Relaxed structures from a DFT study of these cases:
- N on Si's site with added H near the interface of SiO2 on Si(001)
- N on Si's site near the interface of SiO2 on Si(001)

They can include metastable forms and reference structures, such as a clean host or a free molecule. Learned potentials proposed many of the starting structures, and made any amorphous part.

A periodic cell (H7NO86Si165, charge +1, net moment 1 μB), relaxed in r2SCAN:
259
Lattice="12.1738 0 0 0 12.1738 0 -0.3008 0.1299 29.8115" pbc="T T T"
O 0.956 8.332 0.015
O 5.958 6.08 0.107
Si 9.347 11.271 0.093
O 3.795 1.398 0.216
Si 2.451 8.956 0.41
Si 2.243 0.938 0.541
O 10.402 10.112 0.477
Si 4.466 5.566 0.638
Si 11.713 7.695 0.644
Si 7.102 10.576 0.621
Si 5.278 1.928 0.695
Si 11.893 3.924 0.742
Si 7.446 6.624 0.677
Si 9.545 3.297 0.903
O 9.852 0.324 1.007
Si 2.305 10.993 1.683
Si 3.503 7.347 1.835
Si 6.097 0.084 1.924
Si 7.186 8.599 1.934
Si 10.887 9.454 1.924
Si 1.095 2.444 1.958
Si 8.395 4.974 2.047
Si 12.081 5.882 1.997
Si 4.804 3.744 2.066
Si 9.64 1.402 2.223
Si 4.155 11.567 3.15
Si 0.496 10.43 3.171
Si 2.903 3.147 3.318
Si 1.748 6.648 3.27
Si 5.309 8.013 3.25
Si 9.021 9.101 3.336
Si 7.783 0.691 3.44
Si 6.621 4.287 3.417
Si 10.228 5.561 3.402
Si 11.558 1.79 3.458
Si 3.525 1.226 4.568
Si 1.102 8.557 4.551
Si 4.725 9.807 4.634
Si 10.85 3.683 4.713
Si 2.345 4.92 4.731
Si 5.966 6.177 4.656
Si 8.415 10.964 4.682
Si 12.103 12.12 4.734
Si 7.179 2.483 4.796
Si 9.627 7.35 4.771
Si 1.759 0.618 6.029
Si 5.306 1.837 6.033
Si 11.5 7.975 6.029
Si 2.905 9.16 5.984
Si 6.561 10.369 6.022
Si 9.031 3.077 6.098
Si 0.505 4.304 6.059
Si 4.175 5.522 6.06
Si 7.774 6.736 6.072
Si 10.236 11.563 6.057
Si 9.641 1.233 7.416
Si 1.127 2.458 7.393
Si 4.742 3.664 7.412
Si 8.38 4.904 7.439
Si 12.078 6.133 7.398
Si 3.536 7.352 7.391
Si 7.165 8.556 7.42
Si 10.855 9.761 7.426
Si 2.332 10.974 7.39
Si 5.951 12.194 7.39
Si 7.784 0.64 8.741
Si 10.245 5.507 8.748
Si 11.476 1.855 8.759
Si 2.935 3.057 8.794
Si 6.544 4.284 8.803
Si 1.728 6.717 8.765
Si 5.35 7.935 8.791
Si 9.01 9.147 8.766
Si 0.508 10.399 8.767
Si 4.138 11.578 8.769
Si -0.092 0.054 10.14
Si 7.183 2.452 10.131
Si 10.862 3.685 10.122
Si 2.345 4.892 10.145
Si 9.594 7.291 10.109
Si 1.098 8.55 10.094
Si 4.751 9.77 10.127
Si 8.406 10.998 10.098
Si 3.527 1.213 10.167
Si 5.898 6.102 10.198
Si 11.441 7.917 11.426
Si 5.362 1.855 11.507
Si 9.025 3.071 11.468
Si 0.545 4.263 11.496
Si 7.79 6.658 11.496
Si 2.917 9.144 11.459
Si 6.583 10.402 11.457
Si 10.229 11.63 11.452
Si 1.699 0.617 11.572
Si 4.065 5.525 11.641
Si 7.171 8.539 12.744
Si 10.78 9.75 12.727
Si 9.655 1.277 12.842
Si -0.07 6.114 12.761
Si 1.155 2.478 12.943
Si 4.753 3.648 12.926
Si 8.406 4.83 12.894
Si 2.27 10.877 12.868
Si 6.017 12.22 12.861
Si 3.409 7.434 12.985
Si 10.346 5.457 14.114
Si 5.396 7.983 14.149
Si 8.951 9.179 14.085
Si 4.14 11.558 14.126
Si 7.859 0.71 14.245
Si 11.47 1.85 14.245
Si 0.408 10.083 14.156
Si 6.567 4.227 14.316
Si 2.961 3.119 14.375
Si 1.988 7.46 14.959
N 0.555 8.57 15.144
Si 9.683 7.336 15.312
Si -0.122 12.045 15.423
Si 5.98 6.184 15.521
Si 4.942 9.843 15.514
Si 8.448 11.004 15.516
Si 10.912 3.719 15.629
Si 3.61 1.086 15.656
Si 2.41 5.106 15.73
Si 7.17 2.401 15.796
Si 11.495 8.269 16.376
Si 3.099 8.917 16.549
Si 7.963 6.635 16.665
Si 1.797 12.126 16.718
Si 10.412 11.162 16.806
Si 8.907 3.61 16.914
Si 6.519 10.956 16.854
Si 5.564 1.047 17.04
Si 0.711 4.078 16.974
Si 4.346 5.519 17.077
O 11.047 9.66 17.108
O 2.134 10.361 17.055
O 8.288 5.111 17.164
O 1.122 2.604 17.577
O -0.071 7.334 17.565
H 4.847 4.252 17.69
O 7.913 7.707 17.895
H 1.821 10.213 17.966
O 3.181 8.332 18.087
H 10.208 11.84 18.111
O 1.525 0.239 18.317
O 0.596 4.945 18.342
O 6.885 10.188 18.265
O 9.353 3.251 18.447
Si 4.234 7.23 18.71
Si 11.938 6.254 18.771
Si 1.605 1.774 18.891
Si 7.08 8.69 18.866
O 10.406 5.752 18.973
O 5.604 8.047 19.003
Si 4.617 1.318 19.23
O 3.165 2.088 19.193
Si 9.76 4.37 19.567
O 4.372 11.987 19.836
O 0.448 6.828 20.089
O 0.694 1.941 20.206
O 5.545 2.183 20.233
O 3.738 6.753 20.192
O 7.898 8.815 20.249
O 10.89 3.639 20.435
O 8.479 4.787 20.426
H 2.154 11.037 20.612
O 6.115 5.775 20.782
O 10.51 1.022 20.984
O 7.92 1.43 21.012
Si 11.521 2.294 21.047
O 8.795 11.153 21.124
Si 3.486 11.4 21.094
H 2.48 8.259 21.345
Si 4.758 6.384 21.422
Si 6.533 2.071 21.514
Si 7.324 4.993 21.515
Si 9.1 0.492 21.593
Si 8.141 9.739 21.565
Si 0.555 7.182 21.658
O 4.169 10.08 21.724
O 1.697 8.297 21.9
O 6.803 3.562 22.071
O 11.302 7.792 22.074
O 3.374 0.383 22.216
O 5.117 7.726 22.235
O 4.081 5.24 22.319
O 6.702 9.921 22.269
O 0.832 5.833 22.525
O 11.8 2.676 22.597
O 9.133 9.071 22.629
Si 5.258 9.291 22.617
O 5.863 1.157 22.679
O 7.786 5.891 22.782
O 9.948 4.574 23.143
O 9.071 0.613 23.206
Si 4.335 1.177 23.245
O 3.853 2.713 23.213
Si 10.376 8.291 23.283
Si 3.889 4.269 23.595
Si 11.032 3.534 23.75
Si 8.976 5.66 23.861
Si 1.083 5.422 24.073
O 9.786 7.031 24.121
O 2.469 4.636 24.245
O 5.024 9.46 24.213
O 11.273 9.203 24.276
O 11.311 0.228 24.448
Si 9.879 0.964 24.557
O -0.063 4.393 24.584
O 4.249 0.469 24.702
O 10.183 2.544 24.698
O 5.058 4.523 24.69
O 1.091 6.754 24.971
O 1.704 11.996 24.982
O 4.802 7.071 25.131
O 8.414 5.106 25.261
Si 5.447 8.516 25.471
O 7.073 8.499 25.625
Si 0.224 12.176 25.614
Si 3.091 0.113 25.783
O 9.062 0.487 25.85
Si 4.956 5.639 25.862
Si 11.178 9.416 25.887
O 9.587 9.441 26.151
O -0.252 10.793 26.346
Si 1.118 7.409 26.449
O 2.274 8.543 26.481
O 0.312 1.351 26.551
Si 8.064 9.29 26.646
O 2.908 1.408 26.747
Si 7.762 5.101 26.736
O 6.299 5.784 26.734
O 11.875 8.172 26.669
O 3.328 11.019 26.749
O 3.696 5.254 26.775
O 7.454 10.786 26.793
O 4.826 8.98 26.896
Si 8.283 12.131 27.149
O 7.452 3.589 27.195
Si 3.327 9.487 27.262
Si 1.549 1.95 27.457
O 1.387 6.219 27.532
O 1.744 3.569 27.607
O 7.272 1.068 27.724
O 8.739 5.918 27.744
Si 2.474 5.024 27.796
O 8.138 8.51 28.059
O 9.316 11.759 28.341
Si 7.274 2.536 28.398
Si 8.721 7.176 28.798
O 3.005 9.378 28.847
O 1.249 1.235 28.884
H -0.176 4.292 29.145
O 5.878 2.61 29.237
H 6.003 10.487 29.197
O 3.131 5.188 29.272
O 10.25 7.444 29.334
O 8.544 2.809 29.354

A periodic cell (H7NO86Si165), relaxed in r2SCAN:
259
Lattice="12.1738 0 0 0 12.1738 0 -0.3008 0.1299 29.8115" pbc="T T T"
O 0.962 8.336 0.017
O 5.972 6.082 0.112
Si 9.356 11.275 0.097
O 3.812 1.4 0.217
Si 2.457 8.961 0.418
Si 2.26 0.939 0.55
O 10.419 10.125 0.488
Si 4.48 5.568 0.645
Si 7.114 10.578 0.633
Si 5.294 1.929 0.704
Si 7.46 6.626 0.687
Si 11.718 7.7 0.652
Si 11.908 3.928 0.753
Si 9.56 3.304 0.914
O 9.851 0.342 0.994
Si 2.32 10.995 1.695
Si 3.516 7.351 1.839
Si 6.112 0.087 1.938
Si 7.204 8.602 1.948
Si 10.901 9.46 1.935
Si 1.112 2.445 1.966
Si 12.094 5.888 2.004
Si 4.819 3.745 2.075
Si 8.41 4.979 2.058
Si 9.653 1.405 2.228
Si 0.512 10.43 3.185
Si 4.171 11.567 3.166
Si 2.919 3.147 3.329
Si 1.763 6.65 3.278
Si 5.324 8.013 3.261
Si 6.636 4.29 3.429
Si 10.244 5.564 3.414
Si 9.039 9.108 3.353
Si 7.801 0.694 3.454
Si 11.574 1.787 3.464
Si 3.539 1.228 4.584
Si 1.12 8.557 4.565
Si 10.87 3.682 4.72
Si 2.361 4.921 4.74
Si 5.984 6.178 4.672
Si 4.745 9.806 4.65
Si 8.437 10.972 4.703
Si 12.121 12.121 4.748
Si 7.196 2.486 4.812
Si 9.646 7.353 4.786
Si 1.775 0.617 6.048
Si 5.319 1.841 6.047
Si 11.521 7.974 6.045
Si 2.924 9.158 6
Si 6.584 10.368 6.04
Si 9.054 3.078 6.11
Si 0.523 4.305 6.071
Si 4.19 5.524 6.074
Si 7.795 6.737 6.088
Si 10.26 11.572 6.083
Si 9.672 1.248 7.445
Si 1.143 2.46 7.41
Si 4.753 3.668 7.431
Si -0.073 6.132 7.416
Si 3.554 7.351 7.41
Si 7.192 8.555 7.442
Si 10.878 9.761 7.444
Si 2.351 10.969 7.41
Si 5.967 12.197 7.401
Si 8.412 4.903 7.453
Si 7.803 0.644 8.747
Si 11.504 1.882 8.805
Si 2.942 3.064 8.817
Si 6.571 4.279 8.805
Si 10.272 5.508 8.771
Si 1.746 6.717 8.79
Si 5.372 7.933 8.806
Si 9.042 9.137 8.791
Si 0.528 10.391 8.791
Si 4.161 11.573 8.786
Si 7.207 2.451 10.142
Si 9.648 7.29 10.145
Si 1.113 8.543 10.13
Si 8.42 10.998 10.098
Si -0.072 0.053 10.154
Si 3.539 1.211 10.175
Si 10.92 3.725 10.187
Si 2.352 4.896 10.181
Si 5.935 6.092 10.198
Si 4.769 9.764 10.151
Si 5.383 1.836 11.508
Si 9.05 3.081 11.476
Si 7.822 6.653 11.497
Si 11.478 7.889 11.492
Si 2.942 9.121 11.485
Si 6.615 10.388 11.472
Si 10.234 11.637 11.451
Si 1.717 0.612 11.588
Si 0.571 4.359 11.61
Si 4.11 5.511 11.63
Si 10.795 9.762 12.718
Si 9.672 1.284 12.845
Si 7.217 8.523 12.762
Si 4.769 3.621 12.924
Si 8.435 4.837 12.908
Si 2.29 10.87 12.887
Si 6.018 12.197 12.867
Si 1.175 2.484 12.95
Si 0.116 6.247 13.005
Si 3.476 7.394 12.987
Si 10.377 5.481 14.108
Si 5.436 7.965 14.141
Si 8.992 9.178 14.109
Si 7.862 0.708 14.223
Si 0.38 10.163 14.16
Si 4.169 11.501 14.152
Si 11.483 1.86 14.251
Si 6.585 4.206 14.305
Si 2.997 3.038 14.383
Si 1.785 7.302 14.716
N 0.459 8.642 15.126
Si 9.652 7.297 15.371
Si 5.972 6.149 15.502
Si 4.9 9.748 15.546
Si 8.424 11.012 15.502
Si -0.115 12.09 15.459
Si 10.912 3.732 15.617
Si 2.461 5.05 15.65
Si 3.577 1.012 15.668
Si 7.167 2.378 15.787
Si 11.421 8.394 16.311
Si 2.91 8.913 16.455
Si 7.907 6.596 16.698
O 2.111 10.322 16.818
Si 6.482 10.927 16.816
Si 10.368 11.235 16.796
Si 1.815 11.938 16.751
Si 8.903 3.588 16.894
Si 0.751 4.058 16.902
Si 5.549 1.019 17.01
Si 4.336 5.492 17.055
O 10.949 9.704 17.14
O 8.284 5.084 17.203
O 1.086 2.618 17.606
H 4.875 4.267 17.718
O 0.022 7.52 17.718
H 0.902 7.909 17.95
O 7.797 7.631 17.957
O 2.931 8.198 18.001
H 10.148 11.915 18.099
O 0.652 5.026 18.234
O 6.904 10.19 18.237
O 1.534 0.2 18.32
O 9.355 3.224 18.437
Si 4.117 7.239 18.636
Si 11.953 6.197 18.835
Si 6.968 8.692 18.847
Si 1.601 1.729 18.861
O 10.42 5.748 18.944
O 5.439 8.156 18.919
Si 4.613 1.306 19.195
O 3.157 2.07 19.18
Si 9.748 4.35 19.54
O 4.388 11.987 19.845
O 0.48 6.782 20.127
O 0.691 1.916 20.192
O 5.538 2.183 20.204
O 3.702 6.753 20.155
O 7.757 8.806 20.259
O 10.903 3.647 20.405
O 8.488 4.807 20.409
H 2.135 11.06 20.606
O 6.112 5.813 20.745
O 10.492 1.023 20.969
O 7.919 1.452 21.014
Si 11.521 2.283 21.015
O 8.746 11.153 21.095
Si 3.47 11.413 21.078
Si 4.737 6.403 21.373
H 2.461 8.311 21.367
Si 6.517 2.084 21.484
Si 7.311 5.012 21.48
Si 8.084 9.741 21.544
Si 9.083 0.484 21.573
Si 0.56 7.17 21.699
O 4.14 10.091 21.73
O 1.691 8.288 21.941
O 6.78 3.584 22.028
O 11.293 7.77 22.069
O 3.365 0.392 22.212
O 5.091 7.739 22.204
O 4.083 5.255 22.292
O 6.681 9.938 22.315
O 0.823 5.816 22.548
O 11.787 2.679 22.569
O 9.121 9.064 22.568
Si 5.228 9.299 22.615
O 5.861 1.176 22.665
O 7.778 5.888 22.761
O 9.959 4.595 23.137
O 9.071 0.574 23.192
Si 4.332 1.188 23.227
O 3.854 2.726 23.194
Si 10.347 8.295 23.258
Si 3.9 4.282 23.569
Si 11.026 3.528 23.729
Si 8.962 5.664 23.846
Si 1.085 5.398 24.091
O 9.752 7.047 24.108
O 2.484 4.638 24.24
O 4.988 9.45 24.215
O 11.246 9.206 24.252
O 11.319 0.241 24.439
Si 9.874 0.953 24.537
O -0.056 4.356 24.584
O 4.248 0.485 24.691
O 10.156 2.539 24.661
O 5.066 4.532 24.669
O 1.083 6.733 24.984
O 1.705 12.002 24.975
O 4.794 7.069 25.131
O 8.406 5.108 25.249
Si 5.433 8.516 25.469
O 7.059 8.509 25.622
Si 0.225 12.18 25.608
Si 3.094 0.12 25.772
O 9.072 0.478 25.842
Si 4.955 5.634 25.854
Si 11.167 9.414 25.868
O 9.579 9.439 26.14
O -0.257 10.789 26.323
Si 1.115 7.407 26.453
O 2.265 8.546 26.478
O 0.315 1.345 26.558
O 11.867 8.17 26.65
Si 8.056 9.293 26.644
O 2.911 1.41 26.742
Si 7.765 5.106 26.731
O 6.298 5.781 26.727
O 3.329 11.02 26.734
O 3.696 5.241 26.765
O 7.455 10.792 26.792
O 4.817 8.976 26.898
Si 8.295 12.131 27.149
O 7.463 3.595 27.197
Si 3.32 9.492 27.26
Si 1.556 1.946 27.463
O 1.395 6.221 27.539
O 1.748 3.568 27.611
O 7.296 1.078 27.723
O 8.742 5.931 27.731
Si 2.482 5.022 27.8
O 8.137 8.512 28.056
O 9.327 11.749 28.338
Si 7.292 2.543 28.405
Si 8.727 7.181 28.8
O 2.998 9.39 28.843
O 1.266 1.23 28.889
O 5.896 2.608 29.241
H -0.166 4.295 29.154
H 6.014 10.488 29.209
O 3.15 5.189 29.268
O 10.256 7.454 29.332
O 8.562 2.825 29.356

A periodic cell (H7NO86Si165), relaxed in r2SCAN:
259
Lattice="12.1738 0 0 0 12.1738 0 -0.3008 0.1299 29.8115" pbc="T T T"
O 0.96 8.337 0.02
O 5.968 6.085 0.114
Si 9.353 11.276 0.103
O 3.808 1.403 0.22
Si 2.456 8.961 0.417
O 10.415 10.124 0.49
Si 2.256 0.941 0.552
Si 4.475 5.57 0.644
Si 7.11 10.579 0.636
Si 5.289 1.933 0.706
Si 7.455 6.628 0.691
Si 11.716 7.701 0.654
Si 11.903 3.93 0.753
Si 9.556 3.305 0.915
O 9.851 0.339 1.004
Si 2.317 10.996 1.694
Si 3.513 7.352 1.841
Si 6.109 0.09 1.94
Si 10.898 9.461 1.937
Si 1.108 2.448 1.966
Si 12.09 5.889 2.005
Si 7.2 8.603 1.951
Si 4.814 3.749 2.076
Si 8.406 4.98 2.061
Si 9.649 1.409 2.232
Si 0.509 10.433 3.184
Si 4.167 11.571 3.165
Si 2.914 3.151 3.329
Si 1.759 6.654 3.279
Si 5.32 8.016 3.263
Si 6.631 4.293 3.43
Si 10.24 5.567 3.415
Si 9.035 9.111 3.354
Si 7.796 0.698 3.456
Si 11.57 1.793 3.466
Si 3.534 1.232 4.582
Si 1.116 8.561 4.565
Si 10.866 3.688 4.722
Si 2.357 4.926 4.741
Si 5.98 6.181 4.673
Si 4.741 9.81 4.65
Si 8.432 10.976 4.704
Si 12.116 12.125 4.747
Si 7.191 2.49 4.813
Si 9.642 7.357 4.787
Si 1.77 0.624 6.046
Si 5.314 1.845 6.047
Si 11.517 7.979 6.046
Si 2.92 9.163 6
Si 6.579 10.372 6.041
Si 9.049 3.084 6.11
Si 0.519 4.312 6.072
Si 4.186 5.528 6.074
Si 7.79 6.742 6.089
Si 10.255 11.577 6.082
Si 9.668 1.253 7.443
Si 1.14 2.467 7.409
Si 4.748 3.671 7.431
Si 12.097 6.138 7.418
Si 3.549 7.356 7.409
Si 7.186 8.56 7.444
Si 10.873 9.766 7.443
Si 2.344 10.976 7.406
Si 5.962 12.202 7.4
Si 8.407 4.909 7.454
Si 7.798 0.651 8.745
Si 11.5 1.891 8.8
Si 2.937 3.069 8.818
Si 6.565 4.285 8.804
Si 10.267 5.513 8.772
Si 1.744 6.722 8.79
Si 5.364 7.938 8.807
Si 9.037 9.142 8.79
Si 0.524 10.397 8.79
Si 4.151 11.582 8.781
Si -0.073 0.064 10.148
Si 7.203 2.458 10.14
Si 9.643 7.296 10.144
Si 1.11 8.549 10.128
Si 4.753 9.772 10.144
Si 8.414 11.005 10.095
Si 3.534 1.217 10.177
Si 10.917 3.73 10.187
Si 2.35 4.902 10.183
Si 5.927 6.096 10.199
Si 10.232 11.65 11.44
Si 5.379 1.85 11.508
Si 9.045 3.09 11.475
Si 7.814 6.66 11.494
Si 11.479 7.886 11.489
Si 2.935 9.125 11.49
Si 6.597 10.403 11.457
Si 1.711 0.617 11.59
Si 0.567 4.364 11.609
Si 4.104 5.518 11.638
Si 7.185 8.536 12.739
Si 10.796 9.772 12.696
Si 9.669 1.291 12.841
Si 4.767 3.629 12.931
Si 8.433 4.846 12.908
Si 2.28 10.873 12.893
Si 6.008 12.208 12.862
Si 1.179 2.492 12.95
Si 0.126 6.251 13.007
Si 3.473 7.402 12.998
Si 8.972 9.196 14.049
Si 10.38 5.492 14.1
Si 5.431 7.975 14.149
Si 7.854 0.726 14.219
Si 11.477 1.883 14.243
Si 0.368 10.139 14.16
Si 4.163 11.512 14.152
Si 6.586 4.219 14.311
Si 2.995 3.049 14.393
Si 1.812 7.305 14.754
N 0.45 8.634 15.132
Si 9.615 7.341 15.304
Si -0.087 12.101 15.429
Si 5.971 6.161 15.514
Si 4.876 9.761 15.545
Si 8.381 10.995 15.472
Si 10.922 3.751 15.624
Si 3.58 1.019 15.675
Si 2.465 5.051 15.674
Si 7.171 2.39 15.795
Si 11.452 8.237 16.311
Si 2.905 8.912 16.505
Si 7.924 6.613 16.679
Si 10.323 11.349 16.709
O 2.083 10.321 16.834
Si 6.463 10.919 16.831
Si 1.824 11.939 16.761
Si 8.916 3.601 16.901
Si 0.751 4.081 16.935
Si 5.554 1.023 17.019
Si 4.345 5.49 17.069
O 8.302 5.101 17.179
O 10.96 9.724 17.203
O 1.078 2.627 17.624
O 11.99 7.465 17.638
H 4.896 4.253 17.702
O 7.881 7.669 17.927
O 3.08 8.262 18.03
H 11.338 9.709 18.097
H 10.139 11.931 18.065
O 0.641 5.048 18.245
O 6.911 10.183 18.244
O 1.511 0.204 18.323
O 9.353 3.226 18.44
Si 4.178 7.236 18.654
Si 11.929 6.274 18.757
Si 1.598 1.734 18.872
Si 7.032 8.684 18.854
O 10.418 5.724 18.968
O 5.539 8.086 18.965
Si 4.616 1.304 19.205
O 3.159 2.062 19.178
Si 9.767 4.343 19.555
O 4.39 11.981 19.845
O 0.431 6.823 20.091
O 0.703 1.896 20.214
O 5.54 2.178 20.215
O 3.732 6.748 20.161
O 7.846 8.81 20.25
O 10.903 3.612 20.421
O 8.495 4.769 20.429
H 2.143 11.045 20.602
O 6.13 5.791 20.762
O 10.505 1.001 20.984
O 7.917 1.429 21.018
Si 11.531 2.266 21.036
O 8.78 11.143 21.116
Si 3.475 11.401 21.079
H 2.45 8.268 21.274
Si 4.756 6.391 21.381
Si 6.521 2.072 21.496
Si 7.325 4.991 21.497
Si 9.091 0.481 21.591
Si 8.111 9.732 21.559
Si 0.551 7.173 21.656
O 4.152 10.084 21.729
O 1.721 8.256 21.902
O 6.789 3.565 22.052
O 11.307 7.812 22.069
O 3.362 0.382 22.211
O 5.111 7.726 22.216
O 4.095 5.239 22.29
O 6.688 9.926 22.287
O 0.796 5.824 22.529
O 11.796 2.655 22.59
O 9.12 9.062 22.612
Si 5.239 9.288 22.61
O 5.855 1.164 22.671
O 7.79 5.878 22.774
O 9.961 4.572 23.143
O 9.069 0.59 23.207
Si 4.325 1.179 23.23
O 3.843 2.716 23.205
Si 10.365 8.294 23.273
Si 3.896 4.276 23.568
Si 11.036 3.519 23.741
Si 8.979 5.653 23.852
Si 1.078 5.413 24.069
O 9.785 7.029 24.109
O 2.48 4.655 24.224
O 5.008 9.449 24.211
O 11.254 9.208 24.275
O 11.31 0.224 24.455
Si 9.874 0.955 24.555
O -0.05 4.364 24.583
O 4.242 0.474 24.693
O 10.175 2.536 24.688
O 5.061 4.523 24.672
O 1.077 6.743 24.973
O 1.699 11.995 24.983
O 4.798 7.066 25.131
O 8.422 5.106 25.26
Si 5.439 8.512 25.468
O 7.065 8.503 25.629
Si 0.221 12.173 25.621
Si 3.09 0.114 25.776
O 9.062 0.482 25.853
Si 4.957 5.63 25.852
Si 11.17 9.413 25.888
O 9.581 9.437 26.159
O -0.255 10.787 26.348
Si 1.115 7.404 26.447
O 2.267 8.542 26.476
O 0.313 1.345 26.562
O 2.908 1.405 26.745
Si 7.768 5.103 26.734
O 6.3 5.775 26.723
O 11.87 8.166 26.665
Si 8.056 9.29 26.653
O 3.328 11.017 26.74
O 3.699 5.237 26.767
O 7.452 10.789 26.8
O 4.818 8.975 26.895
O 7.465 3.591 27.199
Si 8.286 12.131 27.157
Si 3.321 9.487 27.259
Si 1.554 1.945 27.465
O 1.395 6.216 27.531
O 1.749 3.565 27.614
O 7.284 1.074 27.733
O 8.738 5.928 27.742
Si 2.482 5.021 27.797
O 8.13 8.51 28.066
O 9.321 11.754 28.345
Si 7.286 2.542 28.409
Si 8.723 7.18 28.806
O 2.999 9.382 28.843
O 1.262 1.23 28.892
O 5.89 2.614 29.244
H -0.169 4.297 29.155
H 6.011 10.491 29.212
O 3.147 5.192 29.268
O 10.253 7.454 29.337
O 8.556 2.821 29.361
